Relaxed point defects in HfGeO4 (I41/amd)

Each is one defect in a periodic cell, named by the atoms that it adds and removes. Nearby atoms may have rearranged, and its site needn't be the most stable one. Unless it was free, the lattice is the bulk crystal's, which may come from another functional.

Ge in place of one O atom (Ge17Hf16O63, charge -4), loosely relaxed in r2SCAN:
96
Lattice="6.671 -6.671 6.2583 6.671 6.671 6.2583 -6.671 -6.671 6.2583" pbc="T T T"
O 1.18 -1.68 2.611
O -1.279 -2.235 2.846
Ge -0.008 -1.716 3.923
Hf 3.323 1.79 3.969
O 3.163 -2.803 4.133
O 3.304 -0.336 4.195
O 0.019 -0.375 5.049
O 0.13 -2.92 5.193
Ge 3.365 -1.603 5.41
Hf 0.041 -4.997 5.49
O 4.527 -4.498 5.535
O -4.608 -4.995 5.794
O -2.074 -4.983 5.832
O 2.104 -4.991 5.81
O 4.657 1.503 5.758
O 2.177 1.835 5.859
O 4.65 -1.67 6.613
O 2.132 -1.569 6.655
O 4.365 3.783 6.942
Ge 3.438 -4.981 7.006
Ge -3.365 -4.945 7.035
Hf 6.711 -1.807 7.067
Hf 0.053 -1.699 7.079
Ge 3.51 2.019 7.054
Hf 6.585 4.652 7.112
Ge 4.914 -6.725 7.273
O 6.677 -3.91 7.32
O 0.023 -3.779 7.332
O -0.011 -6.261 7.372
O 6.692 0.219 7.443
O 6.856 2.673 7.35
O -3.435 -6.225 8.229
O 3.373 -3.684 8.22
O 3.493 0.543 8.198
O -3.32 -3.701 8.275
O 2.837 -6.161 8.424
Hf 3.328 -1.597 8.524
Hf -3.384 -8.279 8.562
Ge 6.706 -5.306 8.618
Ge 0.038 -4.986 8.593
Ge 6.655 1.476 8.631
Hf 3.292 -8.453 8.651
O 1.303 -1.795 8.84
O -1.314 -8.313 8.949
O 1.206 -8.332 8.92
O -1.195 -1.754 8.873
O 7.941 -1.792 8.939
O 5.419 -1.721 8.936
O -1.268 -5.011 9.766
O 5.396 1.655 9.843
O 7.904 1.669 9.843
O 1.209 -4.794 9.879
O 5.431 -4.84 9.875
O 7.945 -4.802 9.914
Ge -0.035 -8.247 10.143
Hf 3.36 -4.975 10.119
Hf 9.99 1.723 10.129
Ge 6.689 -1.705 10.155
Ge 0.065 -1.308 10.172
Hf 3.293 1.663 10.171
O 9.923 -0.35 10.409
O 3.487 -7.094 10.497
O 3.351 -2.911 10.495
O 10.126 -2.808 10.547
O 3.276 -0.411 10.468
O 3.247 -9.607 10.604
O 0.08 -6.998 11.342
O 6.685 -0.396 11.346
O 0.082 -9.506 11.364
O -0.053 -2.807 11.439
O 6.654 -2.874 11.457
Hf -0.058 -11.547 11.607
Hf 0.01 -4.94 11.647
Hf 6.739 -4.958 11.689
Ge 3.303 -1.666 11.717
Ge 3.369 -8.302 11.765
Ge 10.291 -1.516 11.856
O 2.125 -5.041 12.009
O 4.661 -4.976 12.1
O 13.174 -0.062 12.48
O 4.659 -8.322 12.937
O 2.042 -1.725 12.948
O 4.579 -1.592 12.935
O 8.797 -1.634 12.939
O 2.103 -8.318 12.977
Ge 3.359 -4.976 13.259
Hf 6.751 -1.65 13.263
O 6.773 -6.265 13.582
O 6.68 -3.718 13.645
O 3.336 -6.241 14.464
O 3.311 -3.711 14.48
Ge 6.724 -5.022 14.807
O 9.501 -3.814 14.763
Hf 3.419 -8.297 14.942
O 5.406 -4.99 15.969
O 7.858 -5.106 16.152

Ge in place of one O atom (Ge17Hf16O63, charge +3, atomic moments summing to 0.8 μB), loosely relaxed in r2SCAN:
96
Lattice="6.671 -6.671 6.2583 6.671 6.671 6.2583 -6.671 -6.671 6.2583" pbc="T T T"
O 1.205 -1.696 2.604
O -1.313 -1.445 2.811
Ge 0.079 -1.676 3.946
Hf 3.36 1.648 3.914
O 3.292 -2.947 4.227
O 3.324 -0.434 4.241
O -0.007 -2.949 5.12
O 0.051 -0.428 5.169
Hf -0.032 -5.01 5.477
Ge 3.324 -1.695 5.464
O -4.629 -5.109 5.82
O -2.107 -4.971 5.816
O 2.059 -5.038 5.782
O 4.626 -4.978 5.826
O 2.114 1.663 5.836
O 4.621 1.664 5.798
O 2.079 -1.697 6.709
O 4.595 -1.735 6.678
Hf 6.77 4.793 6.936
Ge -3.37 -5.014 7.046
Ge 3.301 -4.906 6.975
Hf 6.677 -1.644 6.959
Ge 3.386 1.64 7.039
Hf 0.005 -1.681 7.067
O 6.723 -3.857 7.266
O 6.662 0.386 7.336
O -0.003 -6.262 7.366
O 0.016 -3.744 7.371
O 6.647 2.861 7.374
O 3.61 -6.3 8.126
Ge 5.525 -6.372 8.192
O -3.283 -6.274 8.265
O -3.433 -3.751 8.272
O 3.244 -3.775 8.294
O 3.361 0.394 8.264
O 3.387 2.894 8.277
Hf 3.23 -8.46 8.612
Hf -3.318 -8.342 8.594
Ge -0.006 -5.003 8.588
Hf 3.329 -1.658 8.589
Ge 6.675 1.589 8.606
O -1.263 -8.359 8.913
O 1.235 -8.299 8.911
O 5.423 -1.672 8.903
O 7.941 -1.611 8.925
Ge 6.875 -4.004 9.023
O -1.242 -1.659 8.963
O 1.266 -1.604 8.967
O 5.408 -5.115 9.582
O 7.932 -5.167 9.833
O 1.273 -5.081 9.798
O -1.241 -4.985 9.829
O 5.419 1.643 9.831
O 7.935 1.625 9.812
Ge -0.024 -8.303 10.132
Hf 10.002 1.648 10.121
Hf 3.276 -4.966 10.218
Ge 0.012 -1.597 10.192
Ge 6.667 -1.63 10.162
Hf 3.354 1.641 10.186
O 3.303 -9.597 10.499
O 3.287 -7.068 10.46
O 3.384 -2.929 10.5
O 9.997 -2.938 10.507
O 3.37 -0.419 10.489
O 10.061 -0.416 10.517
O 0.022 -9.562 11.347
O -0.014 -7.076 11.375
O 6.655 -2.967 11.35
O 0.081 -2.933 11.354
O 6.656 -0.422 11.413
O -0.006 -0.393 11.51
Hf 0.02 -11.593 11.622
Ge 3.343 -8.317 11.715
Hf 0.004 -5.031 11.7
Ge 3.385 -1.663 11.717
Ge 10.052 -1.683 11.738
Hf 6.747 -5.068 11.833
O 4.625 -5.027 12.003
O 2.094 -4.975 12.067
O 2.082 -8.332 12.937
O 4.602 -8.336 12.948
O 2.109 -1.646 12.932
O 4.615 -1.695 12.955
O 8.78 -1.687 12.96
O 11.32 -1.736 12.989
Ge 3.383 -5.007 13.271
Hf 6.67 -1.658 13.279
O 6.678 -6.26 13.647
O 6.71 -3.743 13.618
O 3.367 -6.261 14.504
O 3.356 -3.749 14.495
Hf 3.365 -8.335 14.856
Ge 6.685 -4.986 14.852
O 5.429 -4.989 16.076
O 7.944 -4.981 16.075

Ge in place of one O atom (Ge17Hf16O63, charge +1, atomic moments summing to 0.7 μB), loosely relaxed in r2SCAN:
96
Lattice="6.671 -6.671 6.2583 6.671 6.671 6.2583 -6.671 -6.671 6.2583" pbc="T T T"
O 1.206 -1.741 2.634
O -1.29 -1.41 2.733
Ge 0.031 -1.68 3.938
Hf 3.388 1.694 3.968
O 3.274 -2.909 4.233
O 3.282 -0.404 4.275
O -0.09 -2.94 5.131
O 0.117 -0.418 5.13
Hf -0.073 -5.019 5.489
Ge 3.305 -1.677 5.488
O -4.594 -4.977 5.639
O 4.542 -4.932 5.73
O -2.14 -5.019 5.83
O 2.02 -4.977 5.811
O 2.07 1.677 5.835
O 4.593 1.672 5.839
O 2.065 -1.715 6.737
O 4.587 -1.726 6.687
Ge 3.297 -4.946 6.999
Hf 6.664 -1.769 7.05
Hf 6.703 4.841 7.013
Ge -3.437 -5.022 7.059
Hf -0.01 -1.649 7.074
Ge 3.319 1.645 7.05
O 6.668 -3.901 7.282
O -0.027 -6.259 7.377
O -0.026 -3.723 7.4
O 6.673 0.352 7.374
O 6.614 2.877 7.397
O 3.263 -6.291 8.231
Ge 7.703 -5.187 8.166
O -3.102 -6.283 8.308
Ge 5.431 -6.131 8.269
O 3.287 -3.769 8.3
O -3.172 -3.725 8.276
O 3.344 0.384 8.26
O 3.346 2.91 8.271
Hf 3.211 -8.416 8.625
Hf -3.321 -8.323 8.619
Ge -0.029 -4.995 8.603
Hf 3.33 -1.68 8.612
Ge 6.648 1.58 8.614
O -1.279 -8.373 8.933
O 1.209 -8.331 8.916
O 5.412 -1.705 8.913
O 7.932 -1.732 8.934
O -1.248 -1.566 8.993
O 1.251 -1.588 8.998
O 5.31 -5.228 9.824
O 1.233 -5.033 9.835
O 5.393 1.651 9.835
O 7.896 1.669 9.834
O -1.224 -4.988 9.89
O 7.964 -4.817 9.904
Ge -0.036 -8.262 10.145
Ge 6.663 -1.695 10.146
Ge -0.001 -1.569 10.231
Hf 3.328 1.652 10.167
Hf 9.955 1.679 10.15
Hf 3.261 -4.979 10.251
O 3.375 -9.583 10.482
O 3.216 -7.09 10.511
O 3.304 -2.921 10.527
O 10.071 -2.904 10.53
O 3.364 -0.42 10.489
O 9.983 -0.39 10.535
O -0.005 -9.542 11.339
O -0.013 -7.066 11.41
O 0.033 -2.892 11.409
O 6.578 -2.928 11.377
O 6.66 -0.422 11.37
Hf -0.026 -11.545 11.535
Hf 6.673 -4.999 11.641
O -0.032 -0.354 11.558
Ge 3.329 -8.345 11.741
Hf -0.011 -5.027 11.724
Ge 3.334 -1.648 11.735
Ge 10.015 -1.653 11.756
O 2.053 -4.968 12.104
O 4.576 -5 12.067
O 2.072 -8.428 12.964
O 4.596 -8.272 12.961
O 4.572 -1.699 12.965
O 8.733 -1.715 12.954
O 11.267 -1.685 13.009
O 2.063 -1.572 12.959
Ge 3.337 -5.003 13.312
Hf 6.636 -1.667 13.254
O 6.643 -6.255 13.58
O 6.656 -3.723 13.576
O 3.291 -6.264 14.53
O 3.302 -3.733 14.518
Ge 6.635 -4.985 14.772
Hf 3.348 -8.351 14.881
O 5.389 -4.975 16.023
O 7.894 -4.988 15.996

Ge in place of one O atom (Ge17Hf16O63, charge +5, atomic moments summing to 0.7 μB), loosely relaxed in r2SCAN:
96
Lattice="6.671 -6.671 6.2583 6.671 6.671 6.2583 -6.671 -6.671 6.2583" pbc="T T T"
O 1.218 -1.711 2.607
O -1.291 -1.373 2.724
Ge 0.054 -1.62 3.917
Hf 3.388 1.632 3.932
O 3.358 -2.984 4.22
O 3.306 -0.458 4.233
O -0.049 -2.929 5.064
O 0.033 -0.42 5.19
Hf -0.016 -4.959 5.454
Ge 3.306 -1.719 5.456
O 2.16 -4.989 5.675
O -4.574 -5.069 5.819
O -2.06 -5.001 5.82
O 4.631 1.585 5.806
O 2.118 1.726 5.856
O 4.872 -5.264 6.373
O 4.568 -1.769 6.683
O 2.053 -1.674 6.693
Hf 6.819 4.785 6.95
Ge 3.225 -4.887 7.008
Hf 6.654 -1.657 6.973
Ge 3.398 1.656 7.048
Ge -3.312 -5.023 7.058
Hf -0.007 -1.643 7.085
O 6.839 -3.805 7.349
O 0.042 -3.707 7.343
O 0.092 -6.192 7.37
O 6.765 0.366 7.368
O 6.564 2.864 7.363
Ge 5.284 -6.362 7.939
O 3.409 -6.304 8.175
O -3.266 -6.302 8.252
O -3.35 -3.777 8.3
O 3.149 -3.743 8.292
O 3.299 0.423 8.281
O 3.493 2.915 8.281
Hf -3.319 -8.347 8.596
Ge 0.014 -4.931 8.596
Hf 3.293 -1.631 8.583
Ge 6.62 1.596 8.589
Hf 3.213 -8.473 8.68
O -1.258 -8.295 8.927
O 5.405 -1.536 8.867
O 1.218 -8.322 8.975
O 7.861 -2.057 8.982
O -1.253 -1.618 8.991
O 1.242 -1.581 8.966
Ge 6.94 -4.029 9.081
O 5.398 -5.122 9.295
O 7.978 -5.192 9.841
O 1.27 -5.051 9.822
O -1.223 -4.994 9.831
O 7.889 1.666 9.785
O 5.413 1.555 9.856
Hf 9.928 1.645 9.969
Ge 6.588 -1.564 10.148
Ge -0.055 -8.295 10.187
Hf 3.284 -4.967 10.188
Ge 0.011 -1.561 10.215
Hf 3.353 1.636 10.186
O 3.321 -9.595 10.524
O 3.299 -7.079 10.487
O 3.423 -2.921 10.47
O 3.331 -0.415 10.504
O 9.951 -0.408 10.482
O 10.078 -2.935 10.553
O 6.476 -3.263 10.757
O -0.064 -9.565 11.391
O 0.002 -7.074 11.414
O 0.064 -2.91 11.368
O 6.774 -0.498 11.477
O 0.077 -0.367 11.549
Hf 0.116 -11.57 11.653
Hf 0.016 -5.026 11.695
Ge 3.417 -1.679 11.711
Ge 10.019 -1.644 11.746
Ge 3.334 -8.315 11.754
O 4.642 -5.054 11.936
Hf 6.774 -5.107 11.855
O 2.103 -4.937 12.041
O 2.158 -1.707 12.947
O 4.693 -1.696 12.909
O 2.076 -8.343 12.983
O 4.597 -8.349 12.984
O 8.765 -1.772 12.989
O 11.326 -1.513 12.984
Ge 3.406 -5.031 13.21
Hf 6.687 -1.559 13.418
O 6.651 -3.696 13.561
O 6.642 -6.208 13.691
O 3.32 -6.278 14.462
O 3.411 -3.775 14.452
Hf 3.374 -8.38 14.871
Ge 6.617 -4.904 14.875
O 7.921 -4.871 16.065
O 5.403 -4.994 16.179

Ge in place of one O atom (Ge17Hf16O63, charge -1, atomic moments summing to 0.7 μB), loosely relaxed in r2SCAN:
96
Lattice="6.671 -6.671 6.2583 6.671 6.671 6.2583 -6.671 -6.671 6.2583" pbc="T T T"
O 1.201 -1.649 2.613
O -1.328 -1.935 2.757
Ge -0.017 -1.686 3.888
Hf 3.311 1.682 3.907
O 3.181 -2.851 4.158
O 3.34 -0.386 4.25
O 0.09 -2.92 5.148
O -0.022 -0.388 5.072
Hf 0.091 -4.996 5.527
Ge 3.358 -1.677 5.452
O 4.58 -4.506 5.595
O -4.604 -5.064 5.789
O -2.055 -4.983 5.831
O 2.088 1.665 5.825
O 4.601 1.677 5.811
O 2.183 -5.083 5.869
O 2.117 -1.655 6.692
O 4.637 -1.695 6.66
Ge -3.35 -4.988 7.023
Hf 0.043 -1.676 7.019
Hf 6.714 -1.675 7.031
Ge 3.349 1.653 7.048
Hf 6.726 4.759 6.961
Ge 3.57 -5.117 7.055
Ge 5.594 -6.372 7.377
O -0.005 -6.256 7.401
O 0.055 -3.744 7.383
O 6.895 -3.669 7.367
O 6.666 0.358 7.4
O 6.709 2.796 7.386
O -3.341 -3.728 8.244
O -3.398 -6.244 8.258
O 3.365 -3.789 8.254
O 3.422 0.371 8.25
O 3.231 2.867 8.315
O 3.002 -6.282 8.415
Hf 3.292 -8.379 8.638
Hf -3.372 -8.319 8.591
Ge 0.02 -4.989 8.62
Hf 3.37 -1.733 8.577
Ge 6.614 -4.865 8.674
Ge 6.684 1.575 8.652
O 1.224 -8.386 8.925
O -1.296 -8.321 8.944
O -1.219 -1.682 8.934
O 1.296 -1.662 8.909
O 5.447 -1.72 8.943
O 7.972 -1.582 8.98
O -1.28 -5.008 9.806
O 1.219 -4.949 9.894
O 7.923 -4.888 9.876
O 7.944 1.632 9.873
O 5.426 1.679 9.858
O 5.403 -4.646 10
Ge -0.023 -8.283 10.14
Ge 0.05 -1.64 10.146
Hf 3.317 -5.013 10.177
Ge 6.697 -1.647 10.18
Hf 3.358 1.641 10.169
Hf 10.028 1.719 10.203
O 3.239 -9.624 10.544
O 3.454 -7.104 10.539
O 3.26 -2.931 10.509
O 9.973 -2.912 10.467
O 3.389 -0.425 10.488
O 10.162 -0.389 10.583
O 0.044 -2.948 11.346
O 0.105 -9.523 11.364
O -0.001 -7.049 11.376
O 6.756 -2.858 11.449
O 0.038 -0.404 11.393
O 6.64 -0.378 11.4
Hf -0.004 -11.55 11.58
Hf -0.006 -5.023 11.722
Hf 6.664 -4.956 11.726
Ge 3.362 -1.671 11.717
Ge 10.02 -1.706 11.744
Ge 3.373 -8.358 11.756
O 2.075 -5.055 12.087
O 4.6 -5.039 12.141
O 2.089 -1.646 12.933
O 4.638 -8.392 12.97
O 2.122 -8.255 12.981
O 11.227 -2.069 12.96
O 4.601 -1.674 12.957
O 8.753 -1.614 12.959
Ge 3.323 -5.029 13.326
Hf 6.685 -1.648 13.286
O 6.71 -6.282 13.593
O 6.686 -3.734 13.618
O 3.283 -3.731 14.507
O 3.357 -6.263 14.572
Ge 6.713 -5.021 14.798
Hf 3.371 -8.332 14.884
O 7.946 -5.068 16.047
O 5.442 -4.978 15.999

Ge in place of one O atom (Ge17Hf16O63, charge -3, atomic moments summing to 0.8 μB), loosely relaxed in r2SCAN:
96
Lattice="6.671 -6.671 6.2583 6.671 6.671 6.2583 -6.671 -6.671 6.2583" pbc="T T T"
O 1.169 -1.606 2.609
O -1.283 -2.21 2.809
Ge -0.021 -1.721 3.917
Hf 3.303 1.746 3.925
O 3.145 -2.815 4.137
O 3.324 -0.355 4.188
O -0.038 -0.381 5.043
O 0.134 -2.93 5.176
Ge 3.362 -1.616 5.413
Hf 0.051 -5.007 5.493
O 4.551 -4.484 5.536
O -4.593 -4.977 5.769
O -2.06 -4.985 5.827
O 2.127 -5.018 5.815
O 4.639 1.512 5.753
O 2.153 1.814 5.819
O 4.645 -1.682 6.617
O 2.121 -1.566 6.65
O 4.361 3.844 6.872
Ge -3.359 -4.955 7.018
Ge 3.466 -4.97 7
Ge 3.475 1.984 7.03
Hf 6.71 -1.771 7.061
Hf 0.046 -1.706 7.075
Hf 6.628 4.67 7.089
O 6.714 -3.898 7.328
O 0.04 -3.781 7.327
Ge 5.023 -6.636 7.368
O -0.002 -6.263 7.381
O 6.679 0.246 7.421
O 6.839 2.692 7.359
O -3.428 -6.237 8.213
O 3.346 -3.687 8.224
O 3.476 0.534 8.189
O -3.345 -3.721 8.268
O 2.944 -6.179 8.447
Hf 3.316 -1.602 8.527
O 2.881 2.872 8.473
Hf -3.378 -8.294 8.566
Ge 6.555 -5.18 8.632
Ge 0.014 -4.981 8.592
Ge 6.667 1.484 8.633
Hf 3.292 -8.424 8.655
O 1.291 -1.764 8.847
O -1.306 -8.332 8.944
O 1.214 -8.323 8.922
O -1.198 -1.798 8.873
O 5.419 -1.721 8.933
O 7.944 -1.746 8.947
O -1.287 -5.002 9.767
O 7.896 -4.934 9.847
O 5.407 1.66 9.839
O 1.197 -4.838 9.876
O 5.393 -4.742 9.937
O 7.919 1.626 9.851
Ge -0.032 -8.252 10.144
Hf 10.005 1.722 10.148
Hf 3.316 -4.97 10.155
Ge 6.683 -1.698 10.157
Ge 0.038 -1.295 10.164
Hf 3.312 1.666 10.158
O 3.481 -7.089 10.521
O 3.321 -2.908 10.496
O 10.065 -2.848 10.523
O 3.287 -0.406 10.471
O 10.057 -0.375 10.477
O 3.258 -9.599 10.583
O 0.055 -7.005 11.35
O 0.102 -9.503 11.374
O 6.705 -2.882 11.448
O -0.038 -2.798 11.427
O 6.669 -0.403 11.361
Hf -0.031 -11.546 11.571
Hf 6.709 -4.97 11.704
Hf -0.006 -4.945 11.658
Ge 3.313 -1.663 11.715
Ge 3.365 -8.313 11.77
Ge 10.264 -1.616 11.856
O 2.103 -5.047 12.032
O 4.636 -4.985 12.13
O 13.26 -0.022 12.524
O 4.591 -1.612 12.933
O 8.81 -1.592 12.95
O 2.102 -8.314 12.983
O 4.648 -8.347 12.95
O 2.06 -1.739 12.954
Ge 3.335 -4.999 13.288
Hf 6.739 -1.65 13.263
O 6.748 -6.27 13.574
O 6.702 -3.721 13.631
O 3.327 -6.257 14.508
O 3.292 -3.724 14.497
Ge 6.724 -5.023 14.795
Hf 3.423 -8.322 14.935
O 5.417 -4.964 15.964
O 7.879 -5.097 16.122

Ge in place of one O atom (Ge17Hf16O63, charge -5, atomic moments summing to 0.7 μB), loosely relaxed in r2SCAN:
96
Lattice="6.671 -6.671 6.2583 6.671 6.671 6.2583 -6.671 -6.671 6.2583" pbc="T T T"
O 1.135 -1.638 2.575
O -1.296 -2.29 2.876
Ge -0.019 -1.704 3.912
Hf 3.349 1.789 3.981
O 3.137 -2.816 4.128
O 3.268 -0.348 4.195
O 0.022 -0.359 5.039
O 0.133 -2.904 5.193
Ge 3.341 -1.616 5.405
Hf 0.034 -4.981 5.48
O 4.52 -4.55 5.526
O -4.617 -5.014 5.79
O -2.08 -4.985 5.823
O 2.083 -4.983 5.805
O 4.667 1.483 5.755
O 2.199 1.807 5.878
O 6.474 -6.701 6.337
O 4.639 -1.675 6.594
O 2.121 -1.584 6.667
Ge -3.373 -4.961 7.028
Ge 3.422 -5.045 6.997
Hf 6.702 -1.788 7.028
O 4.407 3.68 7.041
Hf 0.045 -1.686 7.087
Ge 3.52 1.98 7.077
Hf 6.433 4.644 7.058
O 6.672 -3.857 7.299
O 0.019 -3.77 7.337
O 6.917 2.69 7.334
O 0.001 -6.253 7.362
O 6.677 0.244 7.427
Ge 5.002 -6.583 7.604
O -3.404 -6.233 8.229
O -3.32 -3.703 8.247
O 3.36 -3.702 8.2
O 3.5 0.513 8.209
Hf -3.419 -8.287 8.543
O 2.776 -6.158 8.462
Hf 3.313 -1.628 8.536
Hf 3.29 -8.48 8.606
Ge 6.775 -5.215 8.63
Ge 0.065 -4.985 8.592
Ge 6.647 1.509 8.614
O -1.337 -8.31 8.945
O 1.2 -8.336 8.902
O 1.279 -1.757 8.865
O 7.928 -1.773 8.914
O -1.212 -1.739 8.873
O 5.411 -1.708 8.932
O -1.249 -5.032 9.759
O 5.385 1.651 9.83
O 7.89 1.683 9.836
O 1.218 -4.766 9.888
O 5.502 -4.742 9.931
O 7.986 -4.733 9.962
Ge -0.05 -8.268 10.123
Hf 3.391 -4.98 10.103
Ge 6.687 -1.689 10.142
Hf 9.98 1.706 10.121
Ge 0.011 -1.301 10.204
Hf 3.276 1.653 10.172
O 9.892 -0.338 10.405
O 3.539 -7.099 10.489
O 3.346 -2.913 10.481
O 10.095 -2.833 10.51
O 3.277 -0.419 10.472
O 3.215 -9.62 10.6
O 0.07 -9.53 11.337
O 0.091 -7.025 11.334
O 6.695 -0.38 11.335
O -0.055 -2.845 11.412
O 6.705 -2.839 11.465
Hf -0.087 -11.584 11.613
Hf 0.027 -4.955 11.65
Ge 3.373 -8.309 11.748
Hf 6.756 -4.934 11.693
Ge 3.297 -1.676 11.721
Ge 10.454 -1.513 11.802
O 2.144 -5.078 11.99
O 4.673 -4.965 12.109
O 4.658 -8.33 12.928
O 2.026 -1.733 12.933
O 4.589 -1.605 12.925
O 8.886 -1.622 12.928
O 2.1 -8.31 12.955
Hf 6.812 -1.633 13.239
Ge 3.362 -4.984 13.252
O 6.768 -6.257 13.585
O 6.699 -3.702 13.638
O 3.329 -6.251 14.455
O 3.296 -3.72 14.472
Ge 6.732 -5.005 14.803
O 9.44 -3.85 14.76
Hf 3.395 -8.31 14.936
O 5.396 -4.974 15.944
O 7.841 -5.151 16.162
